Relaxed structures: Cu3Sn with Co on 6 of 30 Cu sites and Al on 2 of 10 Sn sites

The cell and atoms relaxed within their starting symmetry. The learned potential PET-MAD chose the sites of any additives.

The crystal (Al2Co6Cu24Sn8), relaxed in r2SCAN:
{"group": "Amm2", "cell": {"a": 4.217, "b": 5.401, "c": 47.526}, "sites": [["Al", "2a", 0, 0, 0.3688], ["Al", "2b", 0.5, 0, 0.8341], ["Co", "2a", 0, 0, 0.8704], ["Co", "2b", 0.5, 0, 0.4187], ["Co", "4d", 0, 0.2462, 0.4124], ["Co", "4e", 0.5, 0.2424, 0.8783], ["Cu", "2a", 0, 0, 0.5691], ["Cu", "2a", 0, 0, 0.673], ["Cu", "2a", 0, 0, 0.7765], ["Cu", "2a", 0, 0, 0.9652], ["Cu", "2b", 0.5, 0, 0.0268], ["Cu", "2b", 0.5, 0, 0.1297], ["Cu", "2b", 0.5, 0, 0.2339], ["Cu", "2b", 0.5, 0, 0.3345], ["Cu", "4d", 0, 0.239, 0.012], ["Cu", "4d", 0, 0.2438, 0.2187], ["Cu", "4d", 0, 0.2465, 0.8225], ["Cu", "4d", 0, 0.2465, 0.1153], ["Cu", "4e", 0.5, 0.2398, 0.9808], ["Cu", "4e", 0.5, 0.2438, 0.5841], ["Cu", "4e", 0.5, 0.2462, 0.7893], ["Cu", "4e", 0.5, 0.2479, 0.6874], ["Sn", "2a", 0, 0, 0.0642], ["Sn", "2a", 0, 0, 0.1668], ["Sn", "2a", 0, 0, 0.2709], ["Sn", "2a", 0, 0, 0.4609], ["Sn", "2b", 0.5, 0, 0.5323], ["Sn", "2b", 0.5, 0, 0.6359], ["Sn", "2b", 0.5, 0, 0.7382], ["Sn", "2b", 0.5, 0, 0.9284]]}
